Relaxed structures from a DFT study of a C dangling bond (backed by three Si) near the interface of SiO2 on the polar faces of 4H-SiC (model 3)

They can include metastable forms and reference structures, such as a clean host or a free molecule. Learned potentials proposed many of the starting structures, and made any amorphous part.

A reaction's end (C91H9O62Si119, net moment 1 μB), relaxed in HSE06:
281
Lattice="11.0972 0 0 -0.4268 11.089 0 -0.2774 0.1456 26.3739" pbc="T T T"
C 4.109 4.491 0.613
C 3.267 7.481 0.596
C 8.024 0.783 0.68
C 5.023 1.523 0.713
C 7.123 3.764 0.681
C 5.501 9.642 0.69
C 0.034 0.049 0.758
C 1.956 2.177 0.761
C 1.146 5.218 0.754
C 9.287 5.968 0.799
C 6.304 6.708 0.772
C 0.328 8.168 0.804
C 8.507 8.976 0.824
C 2.404 10.407 0.841
C 10.114 3.004 0.919
Si 9.76 1.242 1.288
Si 6.732 2.025 1.319
Si 3.71 2.748 1.252
Si 8.826 4.252 1.334
Si 5.837 4.98 1.311
Si 2.858 5.738 1.275
Si 5.003 7.938 1.311
Si 4.18 10.881 1.292
Si 0.734 3.497 1.351
Si -0.113 6.451 1.378
Si 8.021 7.203 1.359
Si 2.023 8.655 1.384
Si 10.224 9.44 1.419
Si 7.168 10.177 1.376
Si 1.62 0.541 1.633
C 9.723 1.264 3.22
C 6.723 2.019 3.206
C 3.719 2.758 3.176
C 0.75 3.497 3.249
C 8.842 4.24 3.235
C 5.851 4.978 3.201
C 2.879 5.728 3.185
C 8.009 7.214 3.241
C 5.002 7.938 3.206
C 7.16 10.158 3.247
C 4.163 10.884 3.205
C -0.104 6.455 3.26
C 2.035 8.662 3.269
C 10.172 9.421 3.294
C 1.61 0.539 3.421
Si 8.434 2.505 3.843
Si 5.433 3.253 3.826
Si 2.459 4 3.84
Si 7.565 5.476 3.849
Si 4.577 6.213 3.837
Si 6.296 0.294 3.852
Si 3.34 1.045 3.893
Si 0.307 1.789 3.915
Si 10.56 4.732 3.868
Si 1.605 6.94 3.877
Si 9.72 7.691 3.887
Si 6.716 8.429 3.855
Si 3.737 9.166 3.868
Si 8.873 10.643 3.885
Si 0.763 9.881 3.953
C 6.297 0.291 5.744
C 8.433 2.508 5.74
C 5.44 3.253 5.724
C 2.461 3.998 5.74
C 7.571 5.474 5.741
C 4.582 6.214 5.733
C 6.716 8.425 5.747
C 3.326 1.042 5.777
C 0.317 1.784 5.792
C 10.569 4.736 5.76
C 1.608 6.948 5.768
C 9.716 7.691 5.775
C 3.736 9.17 5.761
C 0.757 9.897 5.824
C 8.865 10.641 5.773
Si 1.608 0.55 6.409
Si 9.71 1.281 6.387
Si 6.72 2.019 6.352
Si 3.739 2.771 6.373
Si 0.755 3.511 6.389
Si 8.86 4.24 6.359
Si 5.861 4.981 6.353
Si 2.884 5.719 6.38
Si -0.099 6.461 6.392
Si 8.004 7.198 6.372
Si 5.01 7.933 6.375
Si 2.038 8.666 6.414
Si 10.14 9.411 6.418
Si 7.152 10.145 6.375
Si 4.169 10.891 6.386
C 6.718 2.016 8.233
C 8.869 4.246 8.239
C 5.859 4.983 8.237
C 1.603 0.552 8.3
C 9.714 1.277 8.26
C 3.731 2.77 8.252
C 0.76 3.511 8.276
C 2.881 5.722 8.268
C -0.092 6.473 8.28
C 8.011 7.201 8.253
C 5.007 7.931 8.261
C 2.033 8.672 8.301
C 10.143 9.417 8.306
C 7.154 10.137 8.26
C 4.16 10.889 8.266
Si 7.154 3.751 8.834
Si 10.987 0.055 8.932
Si 8.006 0.779 8.862
Si 5.001 1.534 8.872
Si 2.039 2.281 8.92
Si 10.144 3.001 8.874
Si 4.149 4.487 8.889
Si 1.178 5.237 8.914
Si 9.297 5.977 8.881
Si 6.306 6.71 8.868
Si 3.304 7.436 8.925
Si 0.328 8.194 8.948
Si 8.441 8.913 8.922
Si 5.442 9.655 8.886
Si 2.455 10.4 8.919
C 8 0.768 10.731
C 7.159 3.754 10.694
C 6.315 6.714 10.742
C 10.98 0.065 10.84
C 4.99 1.534 10.753
C 2.042 2.289 10.826
C 10.146 2.991 10.751
C 4.141 4.489 10.779
C 1.173 5.242 10.81
C 9.316 5.983 10.763
C 3.295 7.432 10.832
C 8.453 8.903 10.832
C 5.439 9.649 10.768
C 2.452 10.406 10.811
C 0.334 8.21 10.865
Si 6.719 2.02 11.275
Si 8.878 4.246 11.303
Si 5.871 4.985 11.299
Si 1.603 0.56 11.436
Si 9.663 1.293 11.424
Si 0.736 3.517 11.408
Si 8.021 7.157 11.432
Si 5.021 7.918 11.387
Si 7.152 10.137 11.382
Si 4.169 10.891 11.389
Si 3.758 2.779 11.467
Si 2.869 5.702 11.474
Si -0.089 6.479 11.461
Si 2.047 8.698 11.492
Si 10.147 9.438 11.513
C 6.713 2 13.082
C 8.906 4.259 13.123
C 5.854 4.991 13.112
C 1.603 0.596 13.317
C 9.607 1.306 13.347
C 0.706 3.525 13.285
C 5.027 7.884 13.258
C 7.139 10.112 13.254
C 4.189 10.888 13.271
C 3.794 2.787 13.444
C 2.862 5.681 13.431
C -0.063 6.495 13.377
C 8.026 7.109 13.355
C 2.081 8.729 13.427
C 10.153 9.466 13.471
Si 6.324 0.337 13.764
Si 0.235 1.803 13.833
Si 8.279 2.66 13.846
Si 6.74 8.354 13.833
Si 3.358 1.03 13.912
Si 5.648 3.306 13.876
Si 10.511 4.768 13.88
Si 7.534 5.267 13.867
Si 4.631 6.142 13.855
Si 2.385 3.919 14.034
Si 1.649 7.003 14.033
Si 9.712 7.688 14.006
Si 3.857 9.165 13.958
Si 8.776 10.666 13.989
Si 0.805 10.001 14.063
C 7.162 3.734 15.089
O 6.453 0.559 15.378
O 0.082 1.879 15.444
O 3.416 0.851 15.535
O 10.209 4.847 15.51
O 4.855 5.938 15.464
H 9.694 7.66 15.488
O 6.711 8.253 15.456
O 4.235 9.143 15.587
O 8.458 10.679 15.622
O 2.042 3.643 15.664
O 1.769 7.203 15.67
O 1.008 10.257 15.706
H 7.165 3.728 16.173
Si 7.112 11.101 16.44
Si 1.002 2.661 16.508
Si 5.557 8.743 16.479
Si 2.388 0.182 16.587
Si 10.513 4.902 17.094
Si 4.715 6.046 17.059
Si 1.867 6.766 17.225
O 1.693 1.461 17.324
O 6.305 9.948 17.263
O 7.913 1.197 17.451
O -0.007 3.444 17.499
O 0.596 5.878 17.499
O 3.182 5.886 17.48
O 5.223 7.529 17.49
O 5.511 4.857 17.782
O 2.71 10.551 17.808
O 9.326 5.525 18.009
O 1.832 7.859 18.416
Si 7.615 1.663 18.945
O 7.056 3.177 18.989
Si 5.745 4.102 19.187
Si 9.625 6.3 19.43
O 10.519 7.669 19.424
Si 2.586 10.549 19.421
O 4.491 3.177 19.621
O 6.536 0.69 19.674
Si 0.923 8.228 19.718
O 9.009 1.581 19.764
O 1.171 9.837 19.84
O 3.844 9.643 19.909
O 8.177 6.721 19.987
O 3.068 0.956 20.056
O 6.011 5.223 20.315
O 10.402 5.199 20.341
O 5.867 7.874 20.498
Si 3.861 2.191 20.752
Si 6.778 6.569 20.767
Si 4.785 8.954 21.028
O 1.375 7.628 21.165
Si 6.292 0.613 21.284
Si 9.072 1.675 21.369
O 5.035 1.545 21.661
O 2.947 3.072 21.744
O 5.606 10.17 21.733
O 9.471 3.166 21.782
Si 10.365 4.501 21.793
O 10.118 0.631 22.007
O 7.613 1.257 21.961
O 3.817 8.17 22.044
O 2.84 5.724 22.089
O 7.111 6.398 22.345
Si 2.488 7.294 22.294
O 0.726 4.195 22.383
Si 2.32 4.282 22.602
O 9.619 5.531 22.765
O 8.776 9.609 23.277
Si 8.239 5.989 23.414
Si 9.501 11.046 23.454
O 2.036 7.597 23.858
O -0.128 11.046 24.128
O 2.698 4.203 24.193
O 8.659 7.258 24.302
Si 8.074 8.727 24.437
O 9.004 0.79 24.469
O 7.72 4.921 24.48
O 6.468 8.636 24.541
H -0.337 3.355 24.598
H 10.028 3.482 24.619
O 5.256 4.097 24.628
O 7.155 2.431 24.677
O 3.972 9.099 24.702
O 5.937 11.113 24.691
O 4.081 6.394 24.778
Si 3.904 4.812 25.115
Si 3.175 7.723 25.059
Si 7.583 0.988 25.202
Si 6.745 3.872 25.201
Si 5.388 9.675 25.21
Si 0.822 0.392 25.58
O 1.384 1.954 25.736
O 8.561 9.396 25.816
O 1.736 10.54 25.808
H 4.75 1.653 25.989
H 0.814 5.356 26.03
H 9.039 6.132 26.084
H 6.047 6.857 26.052
H 0.049 8.326 26.082

A reaction's end (C91H9O62Si119, net moment 1 μB), relaxed in HSE06:
281
Lattice="11.0972 0 0 -0.4268 11.089 0 -0.2774 0.1456 26.3739" pbc="T T T"
C 4.109 4.491 0.614
C 3.266 7.481 0.597
C 8.025 0.786 0.685
C 5.021 1.523 0.714
C 7.126 3.763 0.688
C 5.501 9.642 0.692
C 0.031 0.052 0.762
C 1.95 2.179 0.764
C 10.119 3.01 0.758
C 1.145 5.217 0.759
C 9.287 5.965 0.804
C 6.304 6.707 0.773
C 0.326 8.17 0.805
C 8.506 8.976 0.825
C 2.404 10.408 0.843
Si 9.764 1.261 1.293
Si 6.729 2.025 1.321
Si 3.706 2.748 1.251
Si 8.838 4.241 1.337
Si 5.838 4.979 1.313
Si 2.857 5.737 1.276
Si 5.003 7.938 1.312
Si 4.179 10.882 1.294
Si 0.719 3.494 1.355
Si -0.113 6.453 1.38
Si 8.021 7.202 1.36
Si 2.022 8.655 1.384
Si 10.222 9.443 1.42
Si 7.169 10.179 1.378
Si 1.619 0.541 1.635
C 9.723 1.271 3.213
C 6.721 2.019 3.208
C 3.716 2.759 3.176
C 0.741 3.495 3.244
C 8.846 4.235 3.228
C 5.851 4.977 3.202
C 2.878 5.727 3.186
C 8.009 7.213 3.242
C 5.002 7.938 3.207
C 7.16 10.159 3.249
C 4.162 10.885 3.207
C -0.104 6.456 3.262
C 2.034 8.663 3.269
C 10.171 9.423 3.295
C 1.608 0.54 3.424
Si 8.433 2.506 3.845
Si 5.43 3.253 3.827
Si 2.453 3.999 3.837
Si 7.568 5.472 3.846
Si 4.577 6.212 3.838
Si 6.295 0.294 3.854
Si 3.339 1.045 3.894
Si 0.305 1.79 3.916
Si 10.558 4.733 3.869
Si 1.604 6.941 3.878
Si 9.719 7.693 3.888
Si 6.716 8.429 3.856
Si 3.737 9.166 3.869
Si 8.873 10.648 3.882
Si 0.762 9.882 3.954
C 6.296 0.291 5.745
C 8.432 2.508 5.741
C 5.438 3.253 5.724
C 2.458 3.998 5.738
C 7.572 5.473 5.739
C 4.582 6.214 5.733
C 6.716 8.425 5.747
C 3.325 1.042 5.778
C 0.316 1.785 5.793
C 10.568 4.737 5.761
C 1.607 6.948 5.769
C 9.715 7.692 5.776
C 3.735 9.17 5.762
C 0.757 9.897 5.825
C 8.864 10.644 5.771
Si 1.607 0.55 6.409
Si 9.708 1.281 6.388
Si 6.719 2.019 6.353
Si 3.737 2.771 6.373
Si 0.754 3.511 6.39
Si 8.859 4.24 6.361
Si 5.861 4.981 6.353
Si 2.883 5.718 6.38
Si -0.1 6.462 6.393
Si 8.003 7.197 6.371
Si 5.009 7.933 6.375
Si 2.037 8.666 6.415
Si 10.139 9.412 6.418
Si 7.152 10.145 6.375
Si 4.168 10.891 6.387
C 6.717 2.016 8.234
C 8.868 4.246 8.24
C 5.859 4.983 8.237
C 1.602 0.552 8.301
C 9.713 1.277 8.261
C 3.73 2.77 8.253
C 0.759 3.511 8.277
C 2.88 5.722 8.268
C -0.093 6.473 8.281
C 8.011 7.2 8.253
C 5.006 7.93 8.262
C 2.032 8.672 8.302
C 10.142 9.417 8.306
C 7.153 10.137 8.26
C 4.159 10.889 8.267
Si 7.153 3.75 8.834
Si 10.986 0.055 8.933
Si 8.005 0.779 8.862
Si 5 1.534 8.873
Si 2.038 2.281 8.921
Si 10.144 3.001 8.875
Si 4.149 4.487 8.889
Si 1.178 5.237 8.915
Si 9.296 5.977 8.881
Si 6.305 6.71 8.868
Si 3.303 7.436 8.925
Si 0.327 8.194 8.948
Si 8.44 8.912 8.922
Si 5.441 9.654 8.886
Si 2.454 10.399 8.919
C 7.999 0.767 10.732
C 7.158 3.753 10.695
C 6.314 6.714 10.743
C 10.979 0.065 10.841
C 4.989 1.534 10.754
C 2.042 2.289 10.827
C 10.145 2.991 10.752
C 4.141 4.488 10.78
C 1.173 5.242 10.811
C 9.316 5.983 10.764
C 3.294 7.432 10.832
C 8.452 8.903 10.833
C 5.439 9.648 10.768
C 2.451 10.405 10.812
C 0.334 8.21 10.866
Si 6.718 2.02 11.276
Si 8.878 4.246 11.304
Si 5.87 4.984 11.3
Si 1.602 0.56 11.437
Si 9.662 1.292 11.424
Si 0.735 3.516 11.409
Si 8.02 7.157 11.433
Si 5.02 7.917 11.387
Si 7.151 10.137 11.383
Si 4.168 10.891 11.39
Si 3.757 2.779 11.468
Si 2.868 5.702 11.475
Si -0.089 6.479 11.462
Si 2.047 8.697 11.493
Si 10.146 9.438 11.514
C 6.713 2 13.083
C 8.906 4.259 13.124
C 5.853 4.991 13.113
C 1.603 0.596 13.318
C 9.606 1.306 13.347
C 0.705 3.525 13.287
C 5.026 7.884 13.259
C 7.138 10.112 13.255
C 4.188 10.887 13.272
C 3.793 2.787 13.445
C 2.861 5.681 13.432
C -0.063 6.494 13.378
C 8.025 7.108 13.356
C 2.08 8.728 13.428
C 10.153 9.465 13.471
Si 6.323 0.336 13.765
Si 0.234 1.802 13.834
Si 8.279 2.66 13.847
Si 6.739 8.354 13.833
Si 3.358 1.029 13.913
Si 5.648 3.305 13.877
Si 10.511 4.768 13.882
Si 7.533 5.267 13.868
Si 4.631 6.142 13.856
Si 2.385 3.918 14.035
Si 1.648 7.002 14.034
Si 9.712 7.688 14.007
Si 3.856 9.165 13.959
Si 8.775 10.665 13.989
Si 0.805 10.001 14.063
C 7.161 3.733 15.089
O 6.452 0.558 15.379
O 0.082 1.878 15.445
O 3.416 0.851 15.535
O 10.21 4.847 15.512
O 4.855 5.938 15.465
H 9.693 7.66 15.488
O 6.711 8.252 15.457
O 4.235 9.142 15.588
O 8.458 10.677 15.622
O 2.042 3.642 15.665
O 1.768 7.201 15.671
O 1.009 10.256 15.708
H 7.164 3.727 16.174
Si 7.112 11.1 16.44
Si 1.003 2.659 16.509
Si 5.557 8.742 16.48
Si 2.389 0.181 16.587
Si 10.514 4.9 17.096
Si 4.716 6.046 17.06
Si 1.868 6.764 17.226
O 1.693 1.46 17.325
O 6.305 9.947 17.264
O 7.914 1.195 17.451
O -0.007 3.442 17.5
O 0.599 5.875 17.503
O 3.183 5.884 17.482
O 5.224 7.528 17.491
O 5.514 4.856 17.782
O 2.712 10.55 17.809
O 9.329 5.523 18.013
O 1.834 7.858 18.417
Si 7.616 1.661 18.945
O 7.059 3.175 18.989
Si 5.748 4.1 19.187
Si 9.626 6.303 19.431
O 10.52 7.672 19.422
Si 2.59 10.547 19.421
O 4.494 3.174 19.619
O 6.538 0.688 19.675
Si 0.925 8.229 19.718
O 9.011 1.576 19.763
O 1.175 9.837 19.84
O 3.848 9.639 19.909
O 8.177 6.724 19.986
O 3.072 0.954 20.057
O 6.015 5.22 20.316
O 10.401 5.208 20.35
O 5.869 7.869 20.509
Si 3.864 2.19 20.752
Si 6.782 6.564 20.771
Si 4.785 8.952 21.032
O 1.373 7.628 21.167
Si 6.294 0.611 21.285
Si 9.074 1.673 21.368
O 5.038 1.544 21.662
O 2.952 3.072 21.743
O 5.607 10.169 21.735
O 9.47 3.167 21.776
Si 10.368 4.499 21.797
O 10.121 0.634 22.011
O 7.615 1.254 21.962
O 3.813 8.171 22.047
O 2.837 5.724 22.091
O 7.124 6.382 22.346
Si 2.485 7.295 22.297
O 0.729 4.185 22.382
Si 2.324 4.279 22.604
O 9.634 5.517 22.791
O 8.767 9.616 23.279
Si 8.248 5.983 23.424
Si 9.5 11.049 23.458
O 2.033 7.598 23.86
O -0.131 11.043 24.132
O 2.704 4.2 24.193
H 10.574 3.145 24.327
O 8.662 7.261 24.3
Si 8.071 8.727 24.438
O 9.007 0.8 24.474
O 7.729 4.919 24.493
O 6.465 8.631 24.542
O 5.262 4.104 24.63
O 7.151 2.43 24.68
O 3.97 9.1 24.704
O 5.942 11.109 24.692
O 4.08 6.396 24.777
Si 3.907 4.814 25.117
Si 3.174 7.724 25.061
Si 7.582 0.988 25.207
Si 6.747 3.873 25.208
Si 5.388 9.673 25.212
Si 0.818 0.395 25.584
O 1.37 1.961 25.738
O 8.557 9.399 25.816
O 1.736 10.549 25.811
H 4.75 1.653 25.99
H 9.876 3.18 26.032
H 0.811 5.352 26.035
H 9.039 6.127 26.089
H 6.046 6.856 26.053
H 0.047 8.327 26.083

A reaction's end (C91H7O62Si119, net moment 1 μB), relaxed in HSE06:
279
Lattice="11.0972 0 0 -0.4268 11.089 0 -0.2774 0.1456 26.3739" pbc="T T T"
C 4.113 4.495 0.611
C 3.27 7.485 0.592
C 8.026 0.787 0.676
C 5.026 1.526 0.708
C 7.125 3.766 0.681
C 1.149 5.224 0.747
C 5.503 9.646 0.686
C 0.035 0.053 0.753
C 1.956 2.182 0.753
C 9.29 5.973 0.795
C 6.306 6.711 0.768
C 0.33 8.172 0.799
C 8.508 8.981 0.82
C 2.407 10.413 0.837
C 10.118 3.009 0.9
Si 3.711 2.751 1.245
Si 9.763 1.247 1.28
Si 6.734 2.028 1.315
Si 0.737 3.502 1.342
Si 8.829 4.256 1.327
Si 5.84 4.984 1.308
Si 2.861 5.742 1.27
Si 5.006 7.942 1.307
Si 4.182 10.885 1.288
Si -0.11 6.456 1.373
Si 8.023 7.208 1.354
Si 2.026 8.66 1.378
Si 10.226 9.445 1.414
Si 7.17 10.182 1.373
Si 1.621 0.545 1.627
C 9.725 1.269 3.213
C 6.725 2.022 3.203
C 3.72 2.761 3.17
C 0.751 3.501 3.242
C 8.846 4.243 3.228
C 5.853 4.981 3.198
C 2.881 5.732 3.181
C 8.011 7.218 3.237
C 5.005 7.942 3.202
C 7.162 10.162 3.244
C 4.165 10.888 3.202
C -0.101 6.459 3.255
C 2.037 8.666 3.264
C 10.174 9.425 3.289
C 1.612 0.543 3.416
Si 6.298 0.298 3.849
Si 8.437 2.509 3.839
Si 5.434 3.256 3.821
Si 2.46 4.003 3.834
Si 7.568 5.479 3.844
Si 4.579 6.217 3.834
Si 3.342 1.048 3.889
Si 0.309 1.793 3.909
Si 10.562 4.736 3.863
Si 1.607 6.944 3.873
Si 9.723 7.695 3.882
Si 6.718 8.433 3.851
Si 3.739 9.169 3.864
Si 0.765 9.885 3.948
Si 8.875 10.647 3.88
C 6.3 0.294 5.741
C 8.436 2.511 5.736
C 5.441 3.256 5.719
C 2.463 4.001 5.735
C 7.574 5.476 5.737
C 4.584 6.217 5.729
C 6.719 8.428 5.743
C 3.328 1.045 5.772
C 0.319 1.788 5.787
C 10.571 4.739 5.755
C 1.61 6.951 5.763
C 9.718 7.694 5.771
C 3.738 9.173 5.757
C 0.76 9.9 5.819
C 8.867 10.645 5.768
Si 6.722 2.022 6.348
Si 5.863 4.984 6.349
Si 1.61 0.553 6.404
Si 9.712 1.284 6.383
Si 3.741 2.774 6.369
Si 0.757 3.514 6.385
Si 8.862 4.243 6.355
Si 2.886 5.722 6.376
Si -0.096 6.464 6.388
Si 8.006 7.201 6.368
Si 5.012 7.936 6.371
Si 2.04 8.669 6.41
Si 10.142 9.414 6.413
Si 7.154 10.148 6.371
Si 4.171 10.894 6.383
C 6.72 2.018 8.229
C 3.733 2.772 8.248
C 8.872 4.248 8.235
C 5.861 4.985 8.233
C 8.014 7.203 8.249
C 1.605 0.554 8.296
C 9.716 1.279 8.256
C 0.762 3.514 8.272
C 2.883 5.724 8.264
C -0.09 6.475 8.276
C 5.009 7.933 8.258
C 2.035 8.674 8.297
C 10.145 9.419 8.302
C 7.156 10.139 8.256
C 4.162 10.891 8.262
Si 7.156 3.753 8.83
Si 10.989 0.057 8.928
Si 8.008 0.781 8.858
Si 5.003 1.536 8.868
Si 2.041 2.283 8.917
Si 10.147 3.003 8.871
Si 4.152 4.489 8.885
Si 1.18 5.239 8.91
Si 9.3 5.979 8.877
Si 6.308 6.712 8.864
Si 3.306 7.438 8.921
Si 0.33 8.196 8.944
Si 8.443 8.915 8.918
Si 5.444 9.657 8.882
Si 2.458 10.402 8.915
C 8.002 0.769 10.727
C 4.992 1.535 10.749
C 10.148 2.993 10.747
C 7.161 3.755 10.691
C 6.317 6.716 10.739
C -0.115 0.066 10.836
C 2.045 2.29 10.822
C 4.143 4.49 10.776
C 1.175 5.243 10.807
C 9.318 5.984 10.759
C 3.297 7.434 10.828
C 8.455 8.905 10.829
C 5.442 9.65 10.764
C 2.454 10.407 10.807
C 0.336 8.211 10.862
Si 6.721 2.021 11.272
Si 8.88 4.248 11.3
Si 5.873 4.986 11.296
Si 1.605 0.561 11.433
Si 9.665 1.294 11.421
Si 0.738 3.518 11.405
Si 8.023 7.158 11.429
Si 5.023 7.919 11.383
Si 7.154 10.138 11.379
Si 4.171 10.892 11.385
Si 3.76 2.78 11.464
Si 2.871 5.704 11.471
Si -0.087 6.48 11.458
Si 2.05 8.699 11.489
Si 10.149 9.439 11.51
C 6.716 2.001 13.079
C 8.908 4.26 13.12
C 5.856 4.992 13.109
C 1.606 0.597 13.314
C 9.609 1.307 13.344
C 0.708 3.526 13.283
C 5.029 7.884 13.255
C 7.141 10.113 13.252
C 4.192 10.888 13.268
C 3.796 2.788 13.441
C 2.864 5.682 13.428
C -0.061 6.494 13.376
C 8.028 7.109 13.352
C 2.083 8.729 13.422
C 10.156 9.467 13.468
Si 6.326 0.338 13.762
Si 0.238 1.803 13.831
Si 8.281 2.661 13.843
Si 6.742 8.354 13.83
Si 3.361 1.03 13.91
Si 5.65 3.306 13.873
Si 10.513 4.768 13.88
Si 7.536 5.268 13.864
Si 4.633 6.142 13.853
Si 2.389 3.919 14.03
Si 1.651 7.004 14.029
Si 9.714 7.689 14.003
Si 3.859 9.166 13.954
Si 8.778 10.667 13.987
Si 0.808 10.001 14.059
C 7.163 3.735 15.086
O 6.455 0.561 15.376
O 0.088 1.877 15.442
O 3.421 0.848 15.531
O 10.208 4.841 15.51
O 4.857 5.936 15.462
H 9.695 7.66 15.485
O 6.712 8.251 15.453
O 4.236 9.143 15.583
O 8.46 10.68 15.62
O 2.048 3.641 15.66
O 1.771 7.207 15.666
O 1.013 10.255 15.703
H 7.166 3.729 16.17
Si 7.113 11.101 16.439
Si 1.011 2.657 16.505
Si 5.558 8.741 16.476
Si 2.395 0.178 16.584
Si 10.516 4.894 17.094
Si 4.713 6.045 17.058
Si 1.865 6.767 17.221
O 1.701 1.458 17.321
O 6.306 9.947 17.259
O 7.913 1.193 17.455
O 0.005 3.44 17.498
O 0.593 5.88 17.491
O 3.179 5.885 17.475
O 5.222 7.528 17.487
O 5.505 4.856 17.786
O 2.714 10.545 17.807
O 9.333 5.501 18.024
O 1.83 7.856 18.415
Si 7.607 1.659 18.948
O 7.041 3.169 18.988
Si 5.734 4.098 19.191
Si 9.63 6.281 19.442
O 10.52 7.652 19.427
Si 2.584 10.54 19.42
O 4.478 3.176 19.626
O 6.533 0.68 19.676
Si 0.92 8.223 19.717
O 9 1.589 19.77
O 1.164 9.833 19.833
O 3.835 9.626 19.913
O 8.18 6.704 19.991
O 3.067 0.946 20.057
O 6.006 5.217 20.321
O 10.405 5.187 20.367
O 5.874 7.867 20.503
Si 3.853 2.184 20.756
Si 6.78 6.559 20.772
Si 4.78 8.938 21.03
O 1.371 7.631 21.167
Si 6.284 0.601 21.286
Si 9.06 1.674 21.376
O 5.031 1.54 21.661
O 5.592 10.16 21.736
O 2.936 3.059 21.75
O 9.441 3.166 21.805
Si 10.359 4.485 21.819
O 10.119 0.638 22.005
O 7.606 1.238 21.967
O 3.818 8.14 22.042
O 2.801 5.707 22.095
O 7.122 6.385 22.348
Si 2.478 7.283 22.297
O 0.706 4.147 22.425
Si 2.303 4.259 22.619
O 9.635 5.523 22.798
O 8.765 9.624 23.277
Si 8.248 5.989 23.426
Si 9.503 11.056 23.453
O 2.032 7.6 23.859
O -0.126 11.046 24.124
O 2.704 4.193 24.203
O 8.665 7.269 24.299
Si 8.071 8.734 24.434
O 9.017 0.814 24.469
O 7.727 4.928 24.495
O 6.466 8.631 24.539
O 5.263 4.107 24.626
O 7.147 2.433 24.673
O 3.972 9.103 24.697
O 5.951 11.109 24.684
O 4.078 6.397 24.771
Si 3.908 4.815 25.115
Si 3.176 7.727 25.055
Si 7.589 0.994 25.198
Si 6.748 3.875 25.202
Si 5.39 9.676 25.206
Si 0.821 0.403 25.574
O 1.368 1.97 25.728
O 8.556 9.408 25.812
O 1.74 10.557 25.804
H 4.755 1.655 25.984
H 0.818 5.362 26.024
H 6.048 6.859 26.048
H 9.042 6.137 26.08
H 0.05 8.331 26.076
